Relaxed crystal structures

Mn3Ni9Ga3Al (Pm-3m), relaxed in r2SCAN:
{"group": "Pm-3m", "cell": {"a": 5.733}, "sites": [["Mn", "3c", 0, 0.5, 0.5], ["Ni", "1a", 0, 0, 0], ["Ni", "8g", 0.2465, 0.2465, 0.2465], ["Ga", "3d", 0.5, 0, 0], ["Al", "1b", 0.5, 0.5, 0.5]]}

Mn3Pd9Ga3Al (P4/mmm), relaxed in r2SCAN:
{"group": "P4/mmm", "cell": {"a": 5.724, "c": 7.115}, "sites": [["Mn", "1a", 0, 0, 0], ["Mn", "2e", 0, 0.5, 0.5], ["Pd", "1c", 0.5, 0.5, 0], ["Pd", "8r", 0.2485, 0.2485, 0.2566], ["Ga", "1d", 0.5, 0.5, 0.5], ["Ga", "2f", 0, 0.5, 0], ["Al", "1b", 0, 0, 0.5]]}

Mn3Pd9In3Al (Pm-3m), relaxed in r2SCAN:
{"group": "Pm-3m", "cell": {"a": 6.314}, "sites": [["Mn", "3c", 0, 0.5, 0.5], ["Pd", "1a", 0, 0, 0], ["Pd", "8g", 0.2613, 0.2613, 0.2613], ["In", "3d", 0.5, 0, 0], ["Al", "1b", 0.5, 0.5, 0.5]]}

Mn3Ni9In3Al (Pm-3m), relaxed in r2SCAN:
{"group": "Pm-3m", "cell": {"a": 5.927}, "sites": [["Mn", "3c", 0, 0.5, 0.5], ["Ni", "1a", 0, 0, 0], ["Ni", "8g", 0.2569, 0.2569, 0.2569], ["In", "3d", 0.5, 0, 0], ["Al", "1b", 0.5, 0.5, 0.5]]}

Mn3Ni9Ga3Al (P4/mmm), relaxed in r2SCAN:
{"group": "P4/mmm", "cell": {"a": 5.415, "c": 6.416}, "sites": [["Mn", "1a", 0, 0, 0], ["Mn", "2e", 0, 0.5, 0.5], ["Ni", "1c", 0.5, 0.5, 0], ["Ni", "8r", 0.2541, 0.2541, 0.2481], ["Ga", "1d", 0.5, 0.5, 0.5], ["Ga", "2f", 0, 0.5, 0], ["Al", "1b", 0, 0, 0.5]]}
